Relaxed structures from a DFT study of the aqueous cleavage of the Si-Ge bond of Si(GeH3)F2-GeH3 (a cluster model of SiGe) by water; 3 further explicit waters

They can include metastable forms and fragments. Learned potentials proposed many of the starting structures.

The reactants' complex (2 F, 2 Ge, 14 H, 4 O and 1 Si atoms, singlet), relaxed in B3LYP-D4 in a continuum of water:
23
pbc="F F F"
F 0.008 0.176 3.403
Si -0.338 -0.031 1.806
F 1.105 0.367 1.158
Ge -1.993 1.63 1.323
Ge -0.758 -2.375 1.559
O 0.359 2.084 -1.824
O -0.713 -0.268 -0.891
O 1.463 -1.625 -1.768
O 2.78 0.782 -1.966
H -3.13 1.022 0.485
H -2.583 2.179 2.639
H -1.357 2.796 0.542
H -0.791 -3.06 2.942
H 0.353 -3.023 0.711
H -2.114 -2.593 0.866
H 0.248 2.755 -1.133
H -0.139 1.299 -1.49
H -1.543 -0.638 -1.226
H 0.011 -0.854 -1.237
H 3.322 0.995 -1.191
H 1.798 -2.142 -1.019
H 1.972 1.346 -1.878
H 2.04 -0.821 -1.81

The products' complex (2 F, 2 Ge, 14 H, 4 O and 1 Si atoms, singlet), relaxed in B3LYP-D4 in a continuum of water:
23
pbc="F F F"
F -0.457 0.948 3.591
Si -0.624 0.944 1.979
F -1.975 0.074 1.786
Ge -0.862 3.16 1.166
Ge -1.648 -0.816 -1.825
O 1.79 0.563 -1.203
O 0.623 0.176 1.31
O 1.049 -2.362 1.173
O 1.915 -2.19 -1.4
H -2.121 3.794 1.779
H -0.982 3.124 -0.365
H 0.381 3.967 1.574
H -3.126 -0.934 -2.241
H -0.754 -1.154 -3.032
H -1.363 0.623 -1.366
H 1.358 0.55 -0.321
H 1.115 0.918 -1.801
H -1.357 -1.796 -0.68
H 1.779 -2.663 1.736
H 1.392 -2.409 0.241
H 0.776 -0.832 1.334
H 1.212 -2.484 -1.999
H 1.88 -1.202 -1.437

An intermediate (2 F, 2 Ge, 14 H, 4 O and 1 Si atoms, singlet), relaxed in B3LYP-D4 in a continuum of water:
23
pbc="F F F"
F 2.239 0.823 -1.224
Si 1.201 -0.434 -0.588
F 0.16 -1.697 0.121
Ge -0.636 0.42 -1.882
Ge 2.672 -2.177 -1.337
O -1.603 2.897 1.082
O -2.038 -1.273 1.588
O -0.73 0.804 2.316
O 1.393 0.194 0.996
H -0.392 0.265 -3.404
H -0.822 1.946 -1.655
H -2.006 -0.236 -1.586
H 3.06 -3.132 -0.18
H 1.983 -3.066 -2.403
H 3.994 -1.68 -1.97
H -1.492 2.739 0.128
H -2.553 3.055 1.202
H -1.352 0.017 2.089
H -1.324 -1.547 0.966
H 0.151 0.578 1.84
H -1.106 1.632 1.849
H -2.804 -1.071 1.027
H 2.007 0.945 1.026

An intermediate (2 F, 2 Ge, 14 H, 4 O and 1 Si atoms, singlet), relaxed in B3LYP-D4 in a continuum of water:
23
pbc="F F F"
F -3.219 -0.245 0.36
Si -2.188 -0.609 -0.833
F -3.005 -0.127 -2.145
Ge -1.724 -2.937 -0.909
Ge -0.54 3.355 0.055
O 1.625 -2.448 1.285
O 1.63 -0.425 -0.304
O -0.85 0.286 -0.674
O 2.66 1.609 0.858
H -2.986 -3.705 -1.331
H -0.591 -3.178 -1.919
H -1.28 -3.391 0.492
H -1.397 4.146 1.135
H 0.875 3.652 0.748
H -0.437 4.539 -1
H 0.791 -2.935 1.174
H 1.637 -2.185 2.22
H 2.068 0.387 0.157
H 0.664 -0.181 -0.477
H 1.634 -1.216 0.347
H -0.84 1.323 -0.459
H 2.012 2.344 0.802
H 3.459 1.941 0.418

An intermediate (2 F, 2 Ge, 14 H, 4 O and 1 Si atoms, singlet), relaxed in B3LYP-D4 in a continuum of water:
23
pbc="F F F"
F -1.694 -0.09 3.235
Si -1.203 -0.326 1.636
F -1.174 -1.964 1.778
Ge 0.93 0.752 1.794
Ge -3.126 0.627 0.58
O -0.67 -0.836 -0.384
O 1.474 -2.427 -0.664
O 2.595 -0.403 -2.127
O 0.298 1.19 -1.938
H 1.205 1.279 3.22
H 0.986 1.956 0.829
H 2.076 -0.205 1.405
H -3.98 1.453 1.567
H -4.02 -0.487 -0.008
H -2.708 1.551 -0.582
H 0.087 -1.486 -0.449
H -0.406 -0.078 -0.963
H 1.99 -1.745 -1.164
H 1.926 -2.507 0.19
H 1.846 0.234 -2.089
H 3.335 0.054 -1.699
H -0.159 1.458 -2.752
H 0.391 2.003 -1.414

A reactant or product on its own (2 F, 1 Ge, 4 H, 1 O and 1 Si atoms, singlet), relaxed in B3LYP-D4 in a continuum of water:
9
pbc="F F F"
O -0.766 1.639 -0.743
Si 0.452 0.703 -0.219
F 1.569 0.578 -1.382
F 1.257 1.48 0.949
Ge -0.346 -1.411 0.504
H -0.629 2.544 -1.069
H 0.843 -2.242 1.009
H -1.022 -2.11 -0.685
H -1.358 -1.182 1.635
